Relaxed point defects in Hf3ScC4 (Pm-3m)

Each is one defect in a periodic cell, named by the atoms that it adds and removes. Nearby atoms may have rearranged, and its site needn't be the most stable one. Unless it was free, the lattice is the bulk crystal's, which may come from another functional.

O in place of one C atom (C31Hf24OSc8), relaxed in r2SCAN:
64
Lattice="9.2817 0 0 0 9.2817 0 0 0 9.2817" pbc="T T T"
Sc 0.008 0 0
O 2.32 0 0
Sc 4.633 0 0
C 6.961 0 0
C 0.02 2.308 0
C 4.621 2.308 0
Hf 6.961 2.313 0
Hf 2.32 2.374 0
C 2.32 4.641 0
Sc 4.645 4.641 0
C 6.961 4.641 0
Sc 9.277 4.641 0
Hf 2.32 6.908 0
C 0.02 6.974 0
C 4.621 6.974 0
Hf 6.961 6.969 0
C 0.02 0 2.308
C 4.621 0 2.308
Hf 6.961 0 2.313
Hf 0.003 2.319 2.319
C 2.32 2.312 2.312
Hf 4.638 2.319 2.319
C 6.961 2.317 2.317
C 0.001 4.641 2.32
Hf 2.32 4.641 2.325
C 4.64 4.641 2.32
Hf 6.961 4.641 2.318
Hf 0.003 6.963 2.319
C 2.32 6.97 2.312
Hf 4.638 6.963 2.319
C 6.961 6.965 2.317
Hf 2.32 0 2.374
C 2.32 0 4.641
Sc 4.645 0 4.641
C 6.961 0 4.641
Sc 9.277 0 4.641
C 0.001 2.32 4.641
Hf 2.32 2.325 4.641
C 4.64 2.32 4.641
Hf 6.961 2.318 4.641
C 2.32 4.641 4.641
Sc 4.643 4.641 4.641
C 6.961 4.641 4.641
Sc 9.28 4.641 4.641
C 0.001 6.962 4.641
Hf 2.32 6.957 4.641
C 4.64 6.962 4.641
Hf 6.961 6.964 4.641
Hf 2.32 0 6.908
C 0.02 0 6.974
C 4.621 0 6.974
Hf 6.961 0 6.969
Hf 0.003 2.319 6.963
C 2.32 2.312 6.97
Hf 4.638 2.319 6.963
C 6.961 2.317 6.965
C 0.001 4.641 6.962
Hf 2.32 4.641 6.957
C 4.64 4.641 6.962
Hf 6.961 4.641 6.964
Hf 0.003 6.963 6.963
C 2.32 6.97 6.97
Hf 4.638 6.963 6.963
C 6.961 6.965 6.965
